Relaxed surfaces of Si2B6Na3 (P-3m1)

Miller indices refer to the conventional cell with roughly a = 5.0 Å, c = 13.3 Å. A slab's termination, or an adsorbate's site, needn't be the most stable one. Unless it was free, the lattice is the bulk crystal's, which may come from another functional.

A (0001) slab (12 B, 6 Na and 4 Si atoms), relaxed in r2SCAN+rVV10:
22
Lattice="5.0244 0 0 -2.5122 4.3512 0 0 0 26.6021" pbc="T T F"
Na 0 2.901 7.401
Si 2.512 1.45 8.995
Na 0 0 9.169
B -0.881 2.392 9.915
B 0.881 2.392 9.915
B 0 3.918 9.915
B 0 1.891 11.346
B -0.875 3.406 11.346
B 0.875 3.406 11.346
Si 0 0 12.129
Na 2.512 1.45 12.367
Na 0 2.901 14.235
Si 0 0 14.473
B 1.637 0.945 15.256
B 3.387 0.945 15.256
B 2.512 2.46 15.256
B 2.512 0.433 16.687
B 1.631 1.959 16.687
B 3.393 1.959 16.687
Na 0 0 17.433
Si 0 2.901 17.608
Na 2.512 1.45 19.201

A (10-10) slab (36 B, 18 Na and 12 Si atoms), relaxed in r2SCAN+rVV10:
66
Lattice="5.0244 0 0 0 13.3576 0 0 0 27.8737" pbc="T T F"
Na 0 10.621 6.795
B 2.512 10.766 7.767
Si 0 0.006 8.155
Na 2.512 8.031 8.307
Na 2.512 1.455 8.427
B 1.643 12.142 8.497
B 3.381 12.142 8.497
Si 2.512 4.408 8.982
B 1.615 10.504 9.239
B 3.409 10.504 9.239
B 0 1.778 9.303
B 0.892 3.306 9.685
B 4.133 3.306 9.685
Na 0 5.944 9.721
B 2.512 11.791 9.984
Si 0 9.437 10.057
Na 0 12.48 10.643
B 0.88 1.943 10.805
B 4.144 1.943 10.805
B 0 3.387 11.247
Na 2.512 9.332 11.575
Si 2.512 1.235 11.76
Na 2.512 4.231 11.784
Si 2.512 12.275 11.935
B 0 10.024 12.138
B 0.876 11.405 12.789
B 4.149 11.405 12.789
Na 0 7.414 13.032
Na 0 0.973 13.156
Si 0 4.328 13.192
B 2.512 2.054 13.603
B 0.883 9.909 13.695
B 4.142 9.909 13.695
B 1.629 3.448 14.179
B 3.395 3.448 14.179
B 0 11.303 14.271
Si 2.512 9.029 14.682
Na 2.512 12.385 14.718
Na 2.512 5.943 14.842
B 1.636 1.952 15.085
B 3.388 1.952 15.085
B 2.512 3.334 15.736
Si 0 1.083 15.939
Na 0 9.126 16.09
Si 0 12.123 16.114
Na 0 4.026 16.299
B 2.512 9.97 16.626
B 1.632 11.415 17.068
B 3.392 11.415 17.068
Na 2.512 0.878 17.231
Si 2.512 3.92 17.817
B 0 1.566 17.89
Na 2.512 7.414 18.153
B 1.621 10.051 18.188
B 3.404 10.051 18.188
B 0.897 2.854 18.634
B 4.127 2.854 18.634
B 2.512 11.58 18.57
Si 0 8.95 18.892
B 0.869 1.215 19.377
B 4.155 1.215 19.377
Na 0 11.903 19.447
Na 0 5.326 19.567
Si 2.512 13.351 19.719
B 0 2.592 20.107
Na 2.512 2.737 21.078

A (01-11) slab (36 B, 18 Na and 12 Si atoms), relaxed in r2SCAN+rVV10 with the first 26 atoms held:
66
Lattice="5.0244 0 0 -2.5122 14.0484 0 0 0 27.1386" pbc="T T F"
Si 2.512 2.459 11.139
Si 0 5.887 11.547
Si 2.512 10.856 11.454
Si 2.512 0.236 11.863
Na 2.512 7.848 12.434
Na 0 2.683 12.591
B 2.512 3.786 12.695
B 1.631 5.303 12.728
B 3.393 5.303 12.728
Na 0 11.474 12.778
B 2.512 12.316 12.959
B -1.637 13.837 13.003
B 1.637 13.837 13.003
B 1.637 4.255 14.136
B 3.387 4.255 14.136
B 2.512 5.775 14.179
B 0 0.257 14.444
Na 0 6.618 14.36
B -1.631 12.789 14.41
B 1.631 12.789 14.41
Na 2.512 1.36 14.547
Na 2.512 10.244 14.704
Si 0 3.807 15.276
Si 0 12.204 15.591
Si 2.512 7.235 15.685
Si 0 1.584 16
Na 0 5.652 6.978
Si 2.512 4.29 7.467
Na 2.512 10.82 7.872
Na 2.512 1.317 8.076
Si 2.512 13.899 8.076
B 0.882 3.556 8.476
B 4.142 3.556 8.476
B 0 1.976 8.731
B 0 11.288 8.729
B -0.885 12.815 8.858
B 0.885 12.815 8.858
B 0 4.268 9.898
B 0.874 2.752 10.032
B 4.15 2.752 10.032
Na 2.512 5.275 10.148
Na 0 8.938 10.205
B -0.904 11.572 10.2
B 0.904 11.572 10.2
B 0 13.047 10.33
Na 2.512 14 10.676
Na 2.512 4.092 16.463
B 0 5.045 16.809
B -0.904 6.52 16.939
B 0.904 6.52 16.939
Na 0 9.154 16.934
Na 2.512 12.816 16.99
B 1.638 1.291 17.107
B 3.386 1.291 17.107
B 0 13.824 17.24
B -0.885 5.277 18.281
B 0.885 5.277 18.281
B 2.512 2.067 18.408
B 0 6.804 18.409
B 1.63 0.487 18.663
B 3.394 0.488 18.663
Na 0 2.727 19.063
Si 2.512 4.192 19.063
Na 2.512 7.271 19.267
Si 2.512 13.802 19.672
Na 0 12.439 20.16

A (20-21) slab (60 B, 30 Na and 20 Si atoms), relaxed in r2SCAN+rVV10 with the first 44 atoms held:
110
Lattice="5.0244 0 0 2.5122 27.0672 0 0 0 26.8829" pbc="T T F"
B 3.393 22.716 11.611
B 6.655 22.716 11.611
Na 2.512 8.413 11.705
B 4.15 14.559 11.748
B 5.899 14.559 11.748
Na 2.512 27.054 11.802
Na 5.024 18.532 11.883
Si 2.512 11.331 12.18
Si 5.024 3.313 12.344
B 5.024 9.078 12.252
B 2.512 24.049 12.336
B 2.512 0.919 12.4
Si 5.024 21.655 12.392
B 5.024 15.89 12.484
Si 2.512 13.638 12.556
Na 5.024 6.437 12.852
Na 5.024 24.982 12.934
B 4.15 10.41 12.988
B 5.899 10.41 12.988
Na 2.512 16.556 13.031
B 1.631 2.252 13.125
B 3.393 2.252 13.125
B 0.881 8.833 13.758
B 4.143 8.833 13.758
B 1.637 0.676 13.895
B 3.387 0.676 13.895
Na 5.024 13.171 13.949
Na 2.512 21.597 13.852
Na 2.512 4.649 14.031
Si 2.512 24.514 14.327
B 5.024 22.262 14.399
Si 2.512 7.772 14.539
B 5.024 10.166 14.483
B 2.512 14.103 14.547
Si 5.024 16.497 14.491
B 2.512 2.007 14.631
Si 2.512 26.822 14.703
Na 5.024 19.621 15
Na 2.512 11.098 15.081
B 4.15 23.593 15.135
B 5.899 23.593 15.135
Na 5.024 2.673 15.178
B 1.631 15.436 15.272
B 3.393 15.436 15.272
Na 5.024 10.618 6.968
B 2.512 10.533 7.973
Na 2.512 7.734 8.112
Si 2.512 4.465 8.304
B 5.024 2.074 8.369
Si 5.024 13.1 8.708
B 0.976 3.279 8.91
B 4.048 3.279 8.91
B 1.632 11.799 8.858
B 3.393 11.799 8.858
Na 5.024 22.591 9.121
Na 2.512 14.458 9.32
B 1.604 10.047 9.379
B 3.421 10.047 9.379
Na 5.024 5.766 9.457
B 0.894 1.563 9.646
B 4.13 1.563 9.646
Si 5.024 8.89 10.079
B 2.512 22.931 10.12
B 2.512 11.245 10.23
B 5.024 14.627 10.244
Si 5.024 25.313 10.188
Si 2.512 0.585 10.33
B 5.024 2.929 10.306
Si 2.512 17.271 10.381
Na 2.513 20.314 10.384
B 3.382 24.299 10.805
B 6.666 24.299 10.805
B 4.142 16.086 10.879
B 5.907 16.086 10.879
Na 2.512 3.602 11.02
Na 5.024 11.881 11.062
Na 5.024 26.287 15.831
Na 5.024 7.625 15.935
B 4.142 22.068 16.004
B 5.907 22.068 16.004
B 1.637 13.857 16.07
B 3.387 13.857 16.07
Na 2.512 17.84 16.436
Si 5.024 10.566 16.501
Si 2.512 20.884 16.505
B 2.512 8.252 16.577
B 5.024 23.535 16.636
B 2.512 15.221 16.749
B 2.512 26.932 16.652
Si 2.512 2.234 16.806
Si 5.024 12.891 16.85
B 1.628 9.596 17.244
B 3.397 9.596 17.244
B 0.911 1.062 17.498
B 4.114 1.062 17.498
Na 2.512 5.475 17.498
Na 2.512 23.701 17.572
Na 5.024 15.591 17.722
B 3.394 26.372 18.02
B 6.655 26.372 18.02
B 1.606 7.994 18.065
B 3.418 7.994 18.065
Si 5.024 25.065 18.183
Na 2.512 12.228 18.311
Si 5.024 6.785 18.6
Na 5.025 3.426 18.713
B 2.512 9.351 18.71
B 5.024 0.574 18.896
Na 5.024 9.684 19.59
Na 2.512 0.502 19.894

A (20-21) slab (60 B, 30 Na and 20 Si atoms), relaxed in r2SCAN+rVV10 with the first 44 atoms held:
110
Lattice="5.0244 0 0 2.5122 27.0672 0 0 0 26.8829" pbc="T T F"
B 3.393 22.716 11.611
B 6.655 22.716 11.611
Na 2.512 8.413 11.705
B 4.15 14.559 11.748
B 5.899 14.559 11.748
Na 2.512 27.054 11.802
Na 5.024 18.532 11.883
Si 2.512 11.331 12.18
Si 5.024 3.313 12.344
B 5.024 9.078 12.252
B 2.512 24.049 12.336
B 2.512 0.919 12.4
Si 5.024 21.655 12.392
B 5.024 15.89 12.484
Si 2.512 13.638 12.556
Na 5.024 6.437 12.852
Na 5.024 24.982 12.934
B 4.15 10.41 12.988
B 5.899 10.41 12.988
Na 2.512 16.556 13.031
B 1.631 2.252 13.125
B 3.393 2.252 13.125
B 0.881 8.833 13.758
B 4.143 8.833 13.758
B 1.637 0.676 13.895
B 3.387 0.676 13.895
Na 5.024 13.171 13.949
Na 2.512 21.597 13.852
Na 2.512 4.649 14.031
Si 2.512 24.514 14.327
B 5.024 22.262 14.399
Si 2.512 7.772 14.539
B 5.024 10.166 14.483
B 2.512 14.103 14.547
Si 5.024 16.497 14.491
B 2.512 2.007 14.631
Si 2.512 26.822 14.703
Na 5.024 19.621 15
Na 2.512 11.098 15.081
B 4.15 23.593 15.135
B 5.899 23.593 15.135
Na 5.024 2.673 15.178
B 1.631 15.436 15.272
B 3.393 15.436 15.272
Na 5.025 10.61 6.975
B 2.512 10.526 7.979
Na 2.512 7.708 8.132
Si 2.512 4.41 8.282
B 5.024 1.998 8.363
Na 2.512 25.778 8.578
Si 5.024 13.098 8.701
B 0.97 3.222 8.888
B 4.054 3.222 8.888
B 1.631 11.792 8.86
B 3.393 11.793 8.86
Na 5.024 22.581 9.151
Na 2.512 14.453 9.321
B 1.603 10.039 9.381
B 3.422 10.039 9.381
Na 5.024 5.715 9.455
B 4.113 1.516 9.65
B 0.911 1.516 9.65
Si 5.024 25.261 10.008
Si 5.024 8.88 10.081
B 2.512 22.946 10.139
B 2.512 11.238 10.23
B 5.024 14.625 10.244
B 5.024 2.872 10.292
Si 2.512 0.525 10.378
Si 2.512 17.271 10.38
Na 2.512 20.319 10.455
B 3.389 24.305 10.824
B 6.66 24.305 10.824
B 4.142 16.085 10.878
B 5.907 16.085 10.878
Na 2.512 3.535 10.992
Na 5.024 11.881 11.06
Na 5.024 26.271 15.823
Na 5.024 7.551 15.891
B 4.142 22.067 16.005
B 5.907 22.067 16.005
B 1.636 13.848 16.059
B 3.389 13.848 16.059
Na 2.512 17.834 16.428
Si 5.024 10.561 16.505
Si 2.512 20.882 16.503
B 2.512 8.213 16.591
B 5.024 23.528 16.639
B 2.512 15.207 16.744
B 2.512 26.915 16.653
Si 2.512 2.206 16.802
Si 5.024 12.892 16.875
B 1.601 9.569 17.233
B 3.423 9.569 17.233
Na 2.512 5.371 17.428
B 0.909 1.046 17.502
B 4.115 1.046 17.502
Na 2.512 23.7 17.562
Na 5.024 15.572 17.732
B 1.542 7.863 17.995
B 3.482 7.863 17.994
B 3.393 26.36 18.023
B 6.656 26.36 18.023
Si 5.024 25.055 18.182
Na 2.512 12.375 18.305
B 2.512 9.087 18.52
Si 5.024 6.675 18.601
Na 5.024 3.377 18.751
B 5.024 0.559 18.904
Na 2.512 0.476 19.908

A (02-21) slab (60 B, 30 Na and 20 Si atoms), relaxed in r2SCAN+rVV10 with the first 48 atoms held:
110
Lattice="5.0244 0 0 -2.5122 27.0672 0 0 0 27.3281" pbc="T T F"
Na 0 6.281 11.285
Si 2.512 15.037 11.329
Si 2.512 12.73 11.705
Na 0 21.486 11.748
B -0.881 24.046 11.847
B 0.881 24.046 11.847
B 0 25.54 12.111
Na 2.512 9.812 12.18
Si 0 18.363 12.257
B 0.875 2.47 12.418
B 4.15 2.47 12.418
Na 2.512 26.614 12.382
B 0 10.617 12.487
B 0 3.966 12.693
B -0.875 12.113 12.763
B 0.875 12.113 12.763
Na 0 15.036 12.798
Si 2.512 23.287 12.924
Na 2.512 4.771 13.001
B 2.512 16.11 13.07
B -1.631 17.604 13.334
B 1.631 17.604 13.334
Na 2.512 20.164 13.433
Si 2.512 1.853 13.476
Na 0 8.302 13.895
Si 0 26.613 13.852
B -0.881 10.862 13.994
B 0.881 10.862 13.994
B 0 12.356 14.258
Na 0 23.695 14.327
Si 0 5.179 14.404
Na 2.512 13.43 14.53
B 1.637 16.354 14.565
B 3.387 16.354 14.565
B 2.512 24.5 14.635
B 2.512 17.85 14.841
Na 0 1.852 14.946
B -1.637 25.996 14.91
B 1.637 25.996 14.91
Si 2.512 10.104 15.071
Na 0 18.654 15.148
B 2.512 2.926 15.217
B 1.631 4.42 15.482
B 3.393 4.42 15.482
Na 2.512 6.98 15.58
Si 0 15.737 15.623
Si 0 13.429 15.999
Na 2.512 22.185 16.043
Na 0 10.131 7.09
Na 0 18.632 7.281
Si 0 13.093 7.887
B 2.512 10.431 8.029
Si 2.512 17.473 7.961
Na 2.512 14.517 8.109
B 1.63 11.912 8.439
B 3.394 11.912 8.439
B 0 15.044 8.864
B -0.888 16.632 8.909
B 0.887 16.632 8.908
Na 2.512 7.781 9.162
Na 2.512 23.761 9.391
B 1.616 10.445 9.527
B 3.409 10.446 9.527
Si 2.513 26.725 9.799
B 2.513 11.866 9.938
Na 2.513 1.331 10.227
Si 2.512 4.589 10.252
B -0.877 15.557 10.29
B 0.877 15.557 10.29
B 0 17.063 10.429
B 0 24.112 10.364
Na 0 12.754 10.485
Si 0 9.62 10.573
B -0.918 25.547 10.649
B 0.919 25.547 10.65
Na 2.512 17.996 10.764
B 0 2.016 11.01
B 0.878 3.633 11.091
B 4.147 3.633 11.092
B -1.635 24.833 16.236
B 1.634 24.834 16.237
B 2.512 26.45 16.318
Na 0 10.47 16.564
B 1.593 2.919 16.678
B 3.43 2.92 16.679
Na 2.512 15.712 16.843
Si 2.512 18.846 16.755
B 2.512 11.403 16.899
B 2.512 4.354 16.964
B 1.635 12.909 17.038
B 3.389 12.91 17.038
Na 2.512 0.068 17.101
Si 0 23.877 17.076
B 0 16.6 17.39
Si -0.001 1.742 17.529
B -0.897 18.021 17.801
B 0.896 18.021 17.801
Na 0 4.705 17.937
Na 0 20.685 18.167
B 1.625 11.834 18.42
B 3.4 11.834 18.42
B 2.512 13.423 18.464
B -0.882 16.554 18.889
B 0.882 16.554 18.889
Na 0 13.949 19.219
B 0 18.036 19.299
Si 0 10.993 19.367
Si 2.512 15.373 19.441
Na 2.512 9.834 20.047
Na 2.512 18.335 20.238

A (02-21) slab (60 B, 30 Na and 20 Si atoms), relaxed in r2SCAN+rVV10 with the first 48 atoms held:
110
Lattice="5.0244 0 0 -2.5122 27.0672 0 0 0 27.3281" pbc="T T F"
Na 0 6.281 11.285
Si 2.512 15.037 11.329
Si 2.512 12.73 11.705
Na 0 21.486 11.748
B -0.881 24.046 11.847
B 0.881 24.046 11.847
B 0 25.54 12.111
Na 2.512 9.812 12.18
Si 0 18.363 12.257
B 0.875 2.47 12.418
B 4.15 2.47 12.418
Na 2.512 26.614 12.382
B 0 10.617 12.487
B 0 3.966 12.693
B -0.875 12.113 12.763
B 0.875 12.113 12.763
Na 0 15.036 12.798
Si 2.512 23.287 12.924
Na 2.512 4.771 13.001
B 2.512 16.11 13.07
B -1.631 17.604 13.334
B 1.631 17.604 13.334
Na 2.512 20.164 13.433
Si 2.512 1.853 13.476
Na 0 8.302 13.895
Si 0 26.613 13.852
B -0.881 10.862 13.994
B 0.881 10.862 13.994
B 0 12.356 14.258
Na 0 23.695 14.327
Si 0 5.179 14.404
Na 2.512 13.43 14.53
B 1.637 16.354 14.565
B 3.387 16.354 14.565
B 2.512 24.5 14.635
B 2.512 17.85 14.841
Na 0 1.852 14.946
B -1.637 25.996 14.91
B 1.637 25.996 14.91
Si 2.512 10.104 15.071
Na 0 18.654 15.148
B 2.512 2.926 15.217
B 1.631 4.42 15.482
B 3.393 4.42 15.482
Na 2.512 6.98 15.58
Si 0 15.737 15.623
Si 0 13.429 15.999
Na 2.512 22.185 16.043
Na 0 10.151 7.09
Na 0 18.912 7.701
Si 0 13.105 7.879
B 2.512 10.443 8.032
Si 2.512 17.52 8.002
Na 2.512 14.54 8.07
B 1.63 11.925 8.441
B 3.394 11.925 8.441
B 0 15.048 8.86
B -0.887 16.631 8.908
B 0.888 16.631 8.908
Na 2.512 7.784 9.179
Na 2.512 23.617 9.438
B 1.612 10.455 9.526
B 3.412 10.455 9.526
Si 2.512 26.631 9.799
B 2.512 11.875 9.935
Si 2.512 4.594 10.246
Na 2.512 1.286 10.261
B -0.875 15.553 10.29
B 0.875 15.553 10.29
B 0 24.019 10.347
B 0 17.067 10.425
Na 0 12.754 10.481
Si 0 9.618 10.572
B -0.903 25.483 10.64
B 0.903 25.483 10.64
Na 2.512 17.995 10.791
B 0 2.045 11.003
B 0.88 3.639 11.093
B 4.144 3.639 11.093
B -1.632 24.828 16.235
B 1.632 24.828 16.235
B 2.512 26.421 16.326
Na 0 10.471 16.537
B 1.609 2.983 16.688
B 3.416 2.983 16.688
Na 2.512 15.712 16.847
Si 2.512 18.848 16.756
B 2.512 11.399 16.904
B 2.512 4.447 16.981
B 1.638 12.913 17.038
B 3.387 12.913 17.038
Na 2.512 0.113 17.068
Si 0 23.872 17.082
B 0 16.591 17.393
Si 0 1.835 17.529
B -0.9 18.011 17.802
B 0.9 18.011 17.802
Na 0 4.85 17.89
Na 0 20.682 18.149
B 1.625 11.835 18.42
B 3.4 11.835 18.42
B 2.512 13.418 18.469
B -0.882 16.541 18.887
B 0.882 16.541 18.887
Si 0 10.946 19.326
Na 0 13.926 19.258
B 0 18.023 19.296
Si 2.512 15.361 19.449
Na 2.512 9.554 19.627
Na 2.512 18.315 20.238

A (01-12) slab (36 B, 18 Na and 12 Si atoms), relaxed in r2SCAN+rVV10 with the first 28 atoms held:
66
Lattice="5.0244 0 0 0 15.9424 0 0 0 28.0236" pbc="T T F"
B 2.512 15.653 11.668
B 1.631 14.18 12.03
B 3.393 14.18 12.03
B 1.631 6.513 12.348
B 3.393 6.513 12.348
B 2.512 5.04 12.71
Si 2.512 1.396 12.827
Na 0 3.948 12.895
Na 2.512 11.798 12.974
Si 0 13.921 13.322
B 2.512 7.346 13.627
Na 0 8.207 13.583
B 0.875 1.259 14.044
B 4.15 1.259 14.044
B 1.637 5.867 13.979
B 3.387 5.867 13.979
Na 2.512 14.861 14.441
B 0 15.722 14.397
Si 2.512 9.147 14.702
Na 0 11.27 15.049
Na 2.512 3.178 15.128
Si 0 5.73 15.197
B 0 2.086 15.314
B 0.881 0.612 15.676
B 4.143 0.612 15.676
B 0.881 8.889 15.994
B 4.143 8.889 15.994
B 0 7.415 16.355
Na 0 5.068 6.693
Si 2.512 3.954 7.56
B 0.882 3.552 8.734
B 4.142 3.552 8.734
Na 2.512 1.302 9.028
Si 0 15.802 9.336
B 0 2.109 9.441
B 0 4.631 9.906
Na 2.512 5.655 9.855
Na 0 12.722 10.068
B 1.622 14.953 10.365
B 3.403 14.953 10.365
B 0.883 3.23 10.452
B 4.141 3.23 10.452
B 2.512 13.458 10.687
Si 0 6.578 10.998
Na 2.512 8.747 11.038
Si 2.512 3.315 11.621
Na 0 0.703 11.791
Na 2.512 6.423 16.232
Si 0 3.811 16.403
Si 2.512 0.548 17.026
Na 0 14.321 16.986
B 0 9.61 17.337
B 1.629 3.896 17.571
B 3.395 3.896 17.571
B 0.89 8.115 17.658
B 4.134 8.115 17.658
Na 2.512 10.346 17.956
B 2.512 2.494 18.117
Na 0 1.47 18.168
B 2.512 5.017 18.583
Si 2.512 7.266 18.688
Na 0 5.823 18.996
B 1.63 3.573 19.29
B 3.394 3.573 19.29
Si 0 3.171 20.463
Na 2.512 2.057 21.331

A (01-12) slab (36 B, 18 Na and 12 Si atoms), relaxed in r2SCAN+rVV10 with the first 28 atoms held:
66
Lattice="5.0244 0 0 0 15.9424 0 0 0 28.0236" pbc="T T F"
B 2.512 15.653 11.668
B 1.631 14.18 12.03
B 3.393 14.18 12.03
B 1.631 6.513 12.348
B 3.393 6.513 12.348
B 2.512 5.04 12.71
Si 2.512 1.396 12.827
Na 0 3.948 12.895
Na 2.512 11.798 12.974
Si 0 13.921 13.322
B 2.512 7.346 13.627
Na 0 8.207 13.583
B 0.875 1.259 14.044
B 4.15 1.259 14.044
B 1.637 5.867 13.979
B 3.387 5.867 13.979
Na 2.512 14.861 14.441
B 0 15.722 14.397
Si 2.512 9.147 14.702
Na 0 11.27 15.049
Na 2.512 3.178 15.128
Si 0 5.73 15.197
B 0 2.086 15.314
B 0.881 0.612 15.676
B 4.143 0.612 15.676
B 0.881 8.889 15.994
B 4.143 8.889 15.994
B 0 7.415 16.355
Na 0 1.761 6.752
Si 2.512 3.388 7.536
B 0.873 3.606 8.734
B 4.151 3.606 8.734
Si 0 15.775 9.202
Na 2.512 1.275 9.428
B 0 2.168 9.439
Na 2.512 5.62 9.684
B 0 4.685 9.915
Na 0 12.784 9.992
B 1.605 14.967 10.37
B 3.419 14.967 10.37
B 0.874 3.307 10.469
B 4.15 3.307 10.469
B 2.512 13.504 10.678
Si 0 6.597 11.01
Na 2.512 8.727 11.042
Si 2.512 3.331 11.629
Na 0 0.673 11.747
Na 2.512 6.453 16.277
Si 0 3.795 16.394
Si 2.512 0.529 17.014
Na 0 14.341 16.981
B 0 9.564 17.346
B 1.638 3.818 17.555
B 3.386 3.818 17.555
B 0.907 8.101 17.654
B 4.117 8.101 17.654
Na 2.512 10.284 18.032
B 2.512 2.441 18.108
Na 0 1.506 18.339
B 2.512 4.957 18.584
Na 0 5.851 18.596
Si 2.512 7.293 18.822
B 1.639 3.52 19.29
B 3.385 3.52 19.29
Si 0 3.738 20.488
Na 2.512 5.364 21.271

A (10-11) slab (36 B, 18 Na and 12 Si atoms), relaxed in r2SCAN+rVV10:
66
Lattice="5.0244 0 0 2.5122 14.0484 0 0 0 26.5668" pbc="T T F"
Na 5.024 9.288 7.383
Na 2.512 12.547 7.433
B 5.024 1.552 7.804
Si 2.512 3.904 8.031
Na 2.512 6.884 8.242
B 2.512 9.445 8.438
B 0.967 2.687 8.505
B 4.057 2.687 8.505
Si 5.024 11.744 8.735
B 0.906 0.922 9.032
B 4.118 0.922 9.032
B 3.386 10.672 9.34
B 6.662 10.672 9.34
Na 5.024 4.991 9.407
Si 5.024 13.91 9.596
B 5.024 2.178 9.859
B 1.62 8.987 9.857
B 3.405 8.987 9.857
Si 5.024 7.865 10.458
Na 2.512 2.718 10.662
B 2.512 10.166 10.795
Na 2.512 13.093 10.86
Na 5.024 10.96 11.545
B 5.024 13.995 11.645
Na 2.512 7.43 11.816
Si 5.024 2.285 11.988
B 5.024 8.014 12.544
B 1.625 1.126 12.581
B 3.4 1.126 12.581
Na 5.024 5.302 12.676
Si 2.512 10.257 12.864
B 4.152 13.494 13.076
B 5.897 13.494 13.076
B 4.152 9.212 13.491
B 5.897 9.212 13.491
Si 2.512 12.449 13.702
Na 2.512 3.356 13.891
B 2.512 0.643 14.022
B 4.137 7.531 13.985
B 5.912 7.531 13.985
Si 2.512 6.373 14.578
Na 5.024 1.227 14.751
B 5.024 8.711 14.922
Na 5.024 11.746 15.021
Na 2.512 9.613 15.707
B 2.512 12.54 15.772
Na 5.024 5.94 15.905
Si 2.512 0.793 16.109
B 2.512 6.48 16.708
B 3.405 13.719 16.709
B 6.644 13.719 16.709
Si 5.024 8.796 16.97
Na 2.512 3.667 17.16
B 3.386 12.035 17.227
B 6.662 12.035 17.227
B 1.606 7.736 17.534
B 3.418 7.736 17.534
Si 5.024 10.962 17.832
B 1.545 5.97 18.062
B 3.479 5.97 18.062
B 2.512 13.261 18.129
Na 5.024 1.774 18.325
Si 5.024 4.753 18.536
B 2.512 7.106 18.763
Na 2.512 10.159 19.134
Na 5.024 13.418 19.184

A (20-23) slab (72 B, 36 Na and 24 Si atoms), relaxed in r2SCAN+rVV10 with the first 58 atoms held:
132
Lattice="5.0244 0 0 2.5122 29.7339 0 0 0 28.602" pbc="T T F"
Si 2.512 26.964 11.689
Na 5.024 4.161 11.847
B 5.024 12.922 11.775
Si 2.512 20.774 11.893
B 5.024 6.864 12.035
B 5.024 29.141 12.271
Si 2.512 15.23 12.413
Na 2.512 2.109 12.459
B 5.024 23.083 12.531
Si 2.512 9.041 12.617
B 4.143 13.989 12.854
B 5.906 13.989 12.854
Na 5.024 26.114 12.888
Na 2.512 29.62 12.987
B 0.875 7.926 13.125
B 4.15 7.926 13.125
B 4.15 12.257 13.136
B 5.899 12.257 13.136
Na 5.024 20.297 13.274
B 0.881 6.194 13.407
B 4.143 6.194 13.407
Na 2.512 23.802 13.373
Si 2.512 11.141 13.644
B 2.512 26.834 13.73
Si 2.512 4.952 13.848
Na 2.512 18.073 13.802
B 2.512 20.776 13.99
B 5.024 13.318 14.226
Na 5.024 16.021 14.414
Si 5.024 29.142 14.368
B 5.024 7.261 14.486
Si 5.024 22.953 14.572
Na 5.024 10.292 14.843
B 3.393 27.9 14.809
B 6.655 27.9 14.809
Na 2.512 13.798 14.942
B 3.387 21.838 15.079
B 6.662 21.838 15.079
B 3.387 26.168 15.091
B 6.662 26.168 15.091
Na 5.024 4.475 15.229
Na 2.512 7.98 15.328
B 3.393 20.106 15.361
B 6.655 20.106 15.361
Si 5.024 25.053 15.598
B 2.512 11.012 15.685
Na 2.512 2.251 15.757
Si 5.024 18.864 15.803
B 2.512 4.954 15.945
B 2.512 27.23 16.18
Si 5.024 13.32 16.322
Na 5.024 0.199 16.368
B 2.512 21.172 16.441
Si 5.024 7.131 16.527
B 1.631 12.078 16.764
B 3.393 12.078 16.764
Na 2.512 24.204 16.798
Na 5.024 27.709 16.896
Na 5.024 8.582 7.088
Na 2.512 6.047 8.005
B 2.512 8.69 8.114
B 2.512 15.045 8.199
Si 5.024 17.325 8.776
Si 5.024 10.956 8.898
B 1.532 16.047 9.045
B 3.492 16.047 9.045
Na 2.512 22.593 8.995
B 1.645 9.841 9.141
B 3.379 9.841 9.141
B 1.626 14.217 9.301
B 3.399 14.217 9.301
B 1.625 8.115 9.503
B 3.399 8.115 9.503
Na 5.024 20.151 9.509
Si 5.024 13.131 9.704
Si 5.024 6.934 9.948
B 5.024 22.613 10.073
B 5.024 28.844 10.137
B 2.512 15.356 10.309
Na 2.512 18.095 10.487
B 2.512 9.21 10.558
Si 5.024 1.426 10.715
Na 2.512 12.125 10.846
Si 2.512 24.827 10.832
B 1.553 0.139 10.972
B 3.472 0.139 10.972
B 4.156 23.715 11.119
B 5.893 23.715 11.119
Na 5.024 15.804 11.184
B 4.128 28.046 11.246
B 5.921 28.046 11.246
Na 2.512 6.381 11.309
B 4.142 21.977 11.446
B 5.906 21.977 11.446
Na 5.024 9.851 11.49
B 1.63 6.027 16.986
B 3.394 6.027 16.986
B 1.639 10.348 17.079
B 3.386 10.348 17.079
Na 2.512 18.398 17.127
B 1.617 4.276 17.339
B 3.408 4.276 17.339
Na 5.024 21.961 17.323
Si 5.024 2.987 17.474
Si 5.024 9.221 17.54
B 5.024 24.9 17.666
Na 5.024 16.068 17.825
B 5.024 18.806 17.922
B 2.512 11.455 18.124
B 2.512 5.406 18.335
Si 2.512 27.189 18.268
Si 2.512 21.033 18.486
Na 2.512 14.007 18.579
B 4.125 25.977 18.708
B 5.923 25.977 18.708
Na 2.512 8.23 18.79
B 4.144 19.919 18.934
B 5.905 19.919 18.934
B 4.153 24.256 19.075
B 5.896 24.256 19.075
Na 5.024 11.545 19.16
Na 5.024 5.507 19.251
B 4.12 18.168 19.3
B 5.929 18.168 19.3
Si 2.512 16.886 19.466
Si 2.512 23.125 19.524
B 5.024 25.417 20.08
Na 5.024 28.08 20.14
B 5.024 19.298 20.286
Na 5.024 22.107 20.757
Na 2.512 25.542 21.091
Na 2.512 19.408 21.213
